Relaxed surfaces of La2CaZrO6 (P21)

Miller indices refer to the conventional cell with roughly a = 5.8 Å, b = 6.1 Å, c = 8.4 Å, beta = 89.8°. A slab's termination, or an adsorbate's site, needn't be the most stable one. Unless it was free, the lattice is the bulk crystal's, which may come from another functional.

A (001) slab (4 Ca, 8 La, 24 O and 4 Zr atoms), relaxed in r2SCAN with the first 19 atoms held:
40
Lattice="5.8239 0 0 0 6.0595 0 0 0 31.4636" pbc="T T F"
La 1.379 0.326 12.243
O 3.68 5.715 12.195
O 2.226 2.685 12.419
La 4.528 3.356 12.37
O 0.447 4.726 13.724
O 5.701 1.874 13.882
Zr 1.551 3.04 14.462
La 4.395 0.01 14.584
O 3.387 3.946 14.746
O 2.435 1.233 15.131
O 0.792 3.592 16.333
Ca 4.451 2.824 16.44
Ca 1.496 5.854 16.686
O 5.156 0.562 16.793
O 3.512 4.263 17.995
O 2.561 0.916 18.38
La 1.553 3.04 18.542
Zr 4.397 0.011 18.664
O 0.247 4.904 19.244
O 0.826 3.55 7.97
Ca 4.671 2.74 8.232
O 5.008 0.534 8.276
Ca 1.182 5.706 8.345
O 3.589 4.164 9.624
O 2.472 0.857 9.804
La 1.593 3.024 10.064
Zr 4.321 6.057 10.117
O 0.288 5.003 10.647
O 5.395 1.762 10.811
O 5.513 1.694 19.391
La 1.394 0.29 20.827
O 3.764 5.765 20.769
O 2.24 2.774 20.852
La 4.618 3.362 20.9
O 5.742 1.794 22.301
O 0.399 4.631 22.326
Zr 1.698 3.014 22.74
La 4.344 0.061 23.124
O 2.397 1.162 23.202
O 3.362 3.999 23.155

A (100) slab (4 Ca, 8 La, 24 O and 4 Zr atoms), relaxed in r2SCAN with the first 16 atoms held:
40
Lattice="6.0595 0 0 0 8.5128 0 0 0 26.4444" pbc="T T F"
O 3.592 4.058 11.042
La 0.326 8.484 11.648
Ca 5.854 4.415 11.744
Zr 3.04 2.19 11.809
La 3.04 6.27 11.792
O 2.685 0.151 12.495
O 1.233 2.864 12.691
O 0.916 6.114 12.801
O 3.946 2.483 13.644
O 4.263 5.733 13.754
O 5.715 8.447 13.95
Zr 0.011 6.407 14.635
La 0.01 2.327 14.653
Ca 2.824 4.183 14.7
La 3.356 0.114 14.796
O 0.562 4.54 15.403
O 3.72 2.268 8.048
O 4.06 6.105 8.222
O 5.798 8.397 8.325
La 5.889 2.194 8.733
Ca 2.9 4.261 8.832
La 3.222 0.113 8.907
Zr 5.872 6.433 8.93
O 0.566 4.48 9.109
O 1.709 7.082 9.944
O 1.734 1.562 10.203
O 4.654 1.372 10.65
O 5.098 6.705 10.73
O 2.068 1.893 15.714
O 1.624 7.225 15.794
O 4.763 7.035 16.241
O 4.739 1.515 16.501
O 3.596 4.118 17.335
Zr 2.843 2.165 17.515
La 0.193 8.485 17.537
Ca 5.929 4.336 17.612
La 2.859 6.403 17.711
O 2.768 0.201 18.12
O 1.03 2.492 18.223
O 0.69 6.329 18.397

A (112) slab (8 Ca, 16 La, 48 O and 8 Zr atoms), relaxed in r2SCAN with the first 33 atoms held:
80
Lattice="8.4045 0 0 -0.3616 11.9369 0 0 0 27.2211" pbc="T T F"
O 2.922 11.606 11.441
O 0.868 9.335 11.487
O 3.097 4.56 11.966
Ca 2.987 8.34 11.995
Ca 7.219 8.538 12.146
La 5.151 11.199 12.085
Zr 0.997 11.321 12.136
La 3.649 2.227 12.228
Zr 1.117 5.347 12.218
O 7.606 6.255 12.249
La 5.367 5.469 12.269
La 7.686 2.197 12.439
O 7.4 11.455 12.827
O 1.57 1.355 13.046
O 4.675 9.225 13.314
O 5.805 3.402 13.369
O 2.041 6.797 13.412
O 0.498 4.181 13.809
O 4.762 0.777 13.952
O 1.447 10.47 14.054
O 7.29 8.663 14.435
O 5.237 6.392 14.481
O 7.466 1.616 14.961
Ca 7.356 5.397 14.989
Ca 3.183 5.594 15.14
La 1.116 8.255 15.08
Zr 5.365 8.377 15.131
Zr 5.486 2.403 15.213
O 3.57 3.311 15.244
La 7.656 11.22 15.222
La 1.331 2.525 15.264
La 3.289 11.191 15.433
O 3.364 8.511 15.822
O 4.375 6.757 8.228
O 1.302 4.436 8.329
O 7.271 2.727 8.5
O 0.886 10.72 8.504
O 5.453 0.323 8.646
La 1.081 2.294 9.03
O 7.224 7.543 9.029
Ca 3.034 11.364 9.132
La 1.018 8.595 9.2
Ca 7.198 11.362 9.157
Zr 5.516 2.194 9.316
La 7.681 5.201 9.261
Zr 5.179 8.167 9.344
La 3.264 5.18 9.392
O 3.446 2.424 9.524
O 3.388 9.212 9.53
O 5.572 4.298 10.071
O 1.52 6.476 10.446
O 6.196 9.815 10.413
O 0.443 0.64 10.627
O 0.374 3.76 10.957
O 4.746 7.257 11.013
O 5.766 1.525 11.182
O 0.844 6.105 16.089
O 5.565 10.321 16.135
O 1.707 0.449 16.326
O 6.479 3.853 16.37
O 4.845 1.143 16.754
O 5.835 7.433 17.024
O 0.301 9.734 17.023
O 1.179 3.489 17.64
O 3.301 5.619 17.671
Zr 1.212 5.567 17.944
O 3.001 10.536 17.855
Ca 3.4 2.492 18.097
Ca 7.52 2.477 18.075
La 5.581 5.093 18.139
La 3.592 8.273 18.145
Zr 1.139 11.56 18.115
O 7.877 0.207 18.239
La 7.497 8.285 18.395
La 5.219 11.478 18.398
O 7.717 5.812 18.698
O 1.476 7.483 18.715
O 5.48 3.037 18.945
O 2.447 0.871 19.199
O 5.53 9.35 19.18

A (010) slab (4 Ca, 8 La, 24 O and 4 Zr atoms), relaxed in r2SCAN with the first 16 atoms held:
40
Lattice="5.8239 0 0 -0.0413 8.5127 0 0 0 27.296" pbc="T T F"
O 2.144 8.401 11.839
Ca 4.369 4.38 11.977
La 1.471 2.278 12.194
Zr 1.468 6.358 12.194
La 4.445 8.449 12.509
O 0.71 4.487 12.745
O 3.304 6.074 13.099
O 3.43 2.824 13.417
O 0.364 7.095 13.879
O 0.165 1.575 14.057
O 3.639 0.112 14.868
Ca 1.414 4.133 15.007
Zr 4.314 2.155 15.224
La 4.312 6.235 15.224
La 1.337 0.064 15.539
O 5.073 4.026 15.775
O 0.258 1.85 8.282
O 0.655 6.497 8.346
O 3.674 0.133 8.949
Ca 1.255 4.251 9.078
La 4.367 6.359 9.098
La 1.381 0.049 9.327
Zr 4.443 2.056 9.364
O 4.924 4.083 9.675
O 2.496 2.519 10.056
O 2.461 5.629 10.532
O 5.374 1.499 11.017
O 5.546 6.909 11.072
O 2.215 5.86 16.207
O 2.492 2.468 16.253
O 5.492 1.39 16.881
O 5.649 7.008 17.136
Zr 1.61 6.244 18.026
Ca 4.494 4.237 18.145
O 1.994 8.395 18.089
La 1.579 2.286 18.352
La 4.295 8.49 18.407
O 0.82 4.505 18.67
O 3.435 6.159 18.823
O 3.707 2.218 19.05

A (11-2) slab (8 Ca, 16 La, 48 O and 8 Zr atoms), relaxed in r2SCAN with the first 31 atoms held:
80
Lattice="8.4045 0 0 0.3044 11.9788 0 0 0 27.5176" pbc="T T F"
O 3.312 2.925 11.878
Ca 3.241 0.634 11.972
O 7.79 4.309 12.048
La 5.728 9.74 12.058
Ca 7.413 0.48 12.167
Zr 1.387 3.616 12.173
Zr 1.479 9.688 12.179
La 5.542 3.564 12.294
La 8.046 6.701 12.315
La 3.679 6.911 12.348
O 1.837 5.522 13.049
O 3.459 9.425 12.963
O 5.967 7.506 13.198
O 0.86 11.262 13.366
O 6.466 1.877 13.73
O 0.755 8.405 13.788
O 1.258 2.94 14.149
O 6.167 10.812 14.139
O 3.627 0.706 14.256
O 5.065 4.765 14.285
O 7.681 5.879 14.862
La 1.388 0.716 15.042
Ca 7.609 3.588 14.956
O 3.754 7.263 15.032
Zr 5.543 0.663 15.163
Ca 3.377 3.435 15.151
Zr 5.756 6.571 15.157
La 1.506 6.518 15.278
La 4.01 9.655 15.299
La 8.048 9.865 15.332
O 7.523 0.401 15.947
O 1.121 2.769 8.371
O 5.533 4.652 8.408
O 3.662 7.043 8.437
O 1.264 9.082 8.449
La 1.395 6.955 8.968
O 7.427 0.092 9.08
O 3.611 1.257 9.149
Ca 7.661 9.795 9.101
O 5.436 10.508 9.051
La 1.252 0.655 9.16
La 3.498 3.583 9.323
Zr 5.367 6.426 9.339
Ca 3.495 9.35 9.266
La 7.759 3.807 9.387
Zr 5.459 0.46 9.5
O 7.45 6.56 9.633
O 6.03 2.449 10.172
O 1.59 4.704 10.304
O 4.918 8.079 10.602
O 2.417 10.917 10.779
O 4.693 5.331 10.886
O 0.771 1.81 11.241
O 1.735 7.827 11.156
O 5.312 0.07 11.436
O 7.949 9.734 11.355
O 6.124 8.461 16.185
O 1.913 10.524 16.166
O 4.94 2.273 16.382
O 2.485 4.86 16.644
O 5.02 11.367 16.751
O 5.716 5.624 17.037
O 0.824 7.971 17.09
O 1.774 1.739 17.177
O 7.951 3.238 17.408
O 3.544 8.874 17.855
Ca 4.004 6.697 18.035
Zr 1.695 9.695 17.955
O 8.044 10.295 18.008
Zr 1.567 3.817 18.054
Ca 7.632 6.619 18.089
La 8.046 0.693 18.192
La 5.737 3.497 18.181
La 3.608 0.871 18.311
La 5.825 9.566 18.388
O 3.349 3.207 18.913
O 5.98 1.31 19
O 0.778 5.284 19.009
O 2.084 11.388 18.992
O 5.847 7.549 19.114

A (100) slab with H added as an adsorbate (4 Ca, 1 H, 8 La, 24 O and 4 Zr atoms, net moment 1 μB), relaxed in RPBE with the first 27 atoms held:
41
Lattice="6.1182 0 0 0 8.6454 0 0 0 26.6222" pbc="T T F"
O 3.773 2.303 6.804
O 4.136 6.156 6.928
O 5.907 8.518 7.053
La 5.932 2.199 7.47
Ca 2.936 4.333 7.611
La 3.21 0.141 7.71
Zr 5.912 6.535 7.672
O 0.564 4.548 7.846
O 1.771 7.202 8.757
O 1.758 1.571 8.986
O 4.695 1.394 9.443
O 5.134 6.837 9.489
O 3.59 4.132 9.9
La 0.327 8.611 10.449
Ca 5.952 4.449 10.521
Zr 3.07 2.214 10.641
La 3.09 6.397 10.637
O 2.706 0.153 11.349
O 1.214 2.837 11.492
O 0.932 6.18 11.636
O 3.991 2.536 12.486
O 4.273 5.879 12.63
O 5.765 8.564 12.773
La 0.031 2.319 13.485
Zr 0.011 6.502 13.481
Ca 2.893 4.267 13.602
La 3.387 0.106 13.673
O 0.521 4.599 14.245
O 1.687 7.277 14.634
O 2.045 1.887 14.728
O 4.842 7.172 15.157
O 4.824 1.525 15.384
O 3.596 4.222 15.942
Zr 3.113 2.17 16.441
Ca 5.957 4.47 16.49
La 0.229 8.546 16.453
La 2.898 6.472 16.606
O 2.624 0.231 16.99
O 0.737 6.422 17.283
O 1.365 2.946 17.485
H 1.054 2.645 18.355

A (100) slab with H added as an adsorbate (4 Ca, 1 H, 8 La, 24 O and 4 Zr atoms, net moment 1 μB), relaxed in RPBE with the first 27 atoms held:
41
Lattice="6.1182 0 0 0 8.6454 0 0 0 26.6222" pbc="T T F"
O 3.773 2.303 6.804
O 4.136 6.156 6.928
O 5.907 8.518 7.053
La 5.932 2.199 7.47
Ca 2.936 4.333 7.611
La 3.21 0.141 7.71
Zr 5.912 6.535 7.672
O 0.564 4.548 7.846
O 1.771 7.202 8.757
O 1.758 1.571 8.986
O 4.695 1.394 9.443
O 5.134 6.837 9.489
O 3.59 4.132 9.9
La 0.327 8.611 10.449
Ca 5.952 4.449 10.521
Zr 3.07 2.214 10.641
La 3.09 6.397 10.637
O 2.706 0.153 11.349
O 1.214 2.837 11.492
O 0.932 6.18 11.636
O 3.991 2.536 12.486
O 4.273 5.879 12.63
O 5.765 8.564 12.773
La 0.031 2.319 13.485
Zr 0.011 6.502 13.481
Ca 2.893 4.267 13.602
La 3.387 0.106 13.673
O 0.469 4.578 14.244
O 2.137 2.003 14.546
O 1.735 7.188 14.612
O 4.88 7.201 15.176
O 4.816 1.587 15.463
O 3.575 4.204 16.195
Zr 2.834 2.216 16.389
La 0.144 0.1 16.548
Ca 5.941 4.257 16.467
La 3.037 6.562 16.583
O 2.578 0.209 16.85
O 1.019 2.489 17.148
O 0.774 6.171 17.509
H 0.409 6.326 18.4

A (100) slab (4 Ca, 8 La, 24 O and 4 Zr atoms), relaxed in RPBE with the first 27 atoms held:
40
Lattice="6.1182 0 0 0 8.6454 0 0 0 26.6222" pbc="T T F"
O 3.773 2.303 6.804
O 4.136 6.156 6.928
O 5.907 8.518 7.053
La 5.932 2.199 7.47
Ca 2.936 4.333 7.611
La 3.21 0.141 7.71
Zr 5.912 6.535 7.672
O 0.564 4.548 7.846
O 1.771 7.202 8.757
O 1.758 1.571 8.986
O 4.695 1.394 9.443
O 5.134 6.837 9.489
O 3.59 4.132 9.9
La 0.327 8.611 10.449
Ca 5.952 4.449 10.521
Zr 3.07 2.214 10.641
La 3.09 6.397 10.637
O 2.706 0.153 11.349
O 1.214 2.837 11.492
O 0.932 6.18 11.636
O 3.991 2.536 12.486
O 4.273 5.879 12.63
O 5.765 8.564 12.773
La 0.031 2.319 13.485
Zr 0.011 6.502 13.481
Ca 2.893 4.267 13.602
La 3.387 0.106 13.673
O 0.574 4.623 14.258
O 2.078 1.891 14.63
O 1.619 7.36 14.692
O 4.805 7.146 15.131
O 4.831 1.521 15.343
O 3.625 4.165 16.296
La 0.119 8.578 16.417
Zr 2.852 2.182 16.453
Ca 5.996 4.386 16.526
La 2.86 6.526 16.649
O 2.905 0.206 17.082
O 1.068 2.541 17.192
O 0.706 6.423 17.326
